Relaxed point defects in VNb7N12 (Pm)

Each is one defect in a periodic cell, named by the atoms that it adds and removes. Nearby atoms may have rearranged, and its site needn't be the most stable one. Unless it was free, the lattice is the bulk crystal's, which may come from another functional.

One N vacancy (N47Nb28V4, net moment 0.1 μB), relaxed in r2SCAN:
79
Lattice="-0.0459 -2.976 -8.0677 8.175 -5.9521 0.0754 -8.175 -5.9521 -0.0754" pbc="T T T"
N -2.969 -10.416 -8.08
Nb 1.515 -13.406 -7.987
Nb 1.525 -10.417 -8.001
Nb 1.518 -7.43 -8.002
Nb -1.619 -5.927 -7.982
Nb -1.524 -11.995 -7.901
Nb 6.552 -8.956 -7.911
Nb -1.519 -8.843 -7.9
Nb 1.538 -4.467 -7.891
N -3.168 -7.423 -7.681
N 4.986 -10.416 -7.625
N 5.006 -7.463 -7.607
N -0.358 -10.414 -6.956
N -0.384 -13.418 -6.926
N -0.371 -7.418 -6.934
N -0.387 -4.469 -6.95
Nb -4.3 -8.935 -6.67
Nb 3.83 -8.926 -6.557
Nb -4.35 -5.962 -6.637
Nb 3.88 -5.946 -6.59
N 1.765 -11.911 -6.387
N -6.399 -8.94 -6.448
N 1.765 -8.932 -6.398
N 1.781 -5.938 -6.379
N -2.246 -11.882 -5.771
N -2.231 -8.953 -5.78
N -2.238 -5.947 -5.761
N 5.919 -8.938 -5.673
V -0.187 -11.891 -5.482
V -0.169 -8.933 -5.476
V -0.191 -5.966 -5.488
V -0.208 -2.982 -5.498
N -4.467 -10.412 -5.117
N -4.499 -7.457 -5.135
N 3.698 -7.428 -5.057
N 3.684 -10.424 -5.034
N -7.289 -7.438 -4.485
N 0.965 -7.446 -4.467
N 0.903 -10.418 -4.42
N 0.903 -4.467 -4.425
Nb -2.452 -7.442 -4.299
Nb -2.458 -10.414 -4.238
Nb 5.704 -7.441 -4.168
Nb -2.461 -4.469 -4.23
Nb -5.749 -8.945 -4.145
Nb -5.758 -5.944 -4.126
Nb 2.461 -8.941 -4.021
Nb 2.47 -5.939 -4.046
N -1.036 -11.892 -3.65
N -1.033 -2.988 -3.655
N -1.042 -8.881 -3.608
N -1.039 -6.006 -3.611
N -3.635 -8.91 -3.058
N -3.638 -5.978 -3.056
N 4.504 -8.933 -3
N 4.509 -5.947 -3.004
N -5.964 -7.447 -2.558
Nb 0.228 -7.441 -2.6
Nb 0.127 -10.409 -2.515
N 2.264 -10.425 -2.452
N 2.274 -7.438 -2.454
Nb 0.132 -4.473 -2.522
N 2.262 -4.459 -2.461
Nb 0.086 -1.491 -2.49
Nb -4.156 -7.447 -1.767
Nb -3.88 -4.439 -1.558
N -1.768 -10.373 -1.488
Nb 4.29 -7.436 -1.504
N -1.771 -4.51 -1.492
Nb 4.3 -4.495 -1.485
N 6.39 -7.444 -1.434
N 0.374 -11.902 -0.982
N 0.316 -8.859 -1.008
N 0.32 -6.023 -1.012
N 0.377 -2.981 -0.983
N -5.104 -5.943 -0.475
N 3.073 -8.944 -0.401
N 3.075 -5.938 -0.401
N 3.075 -2.992 -0.398
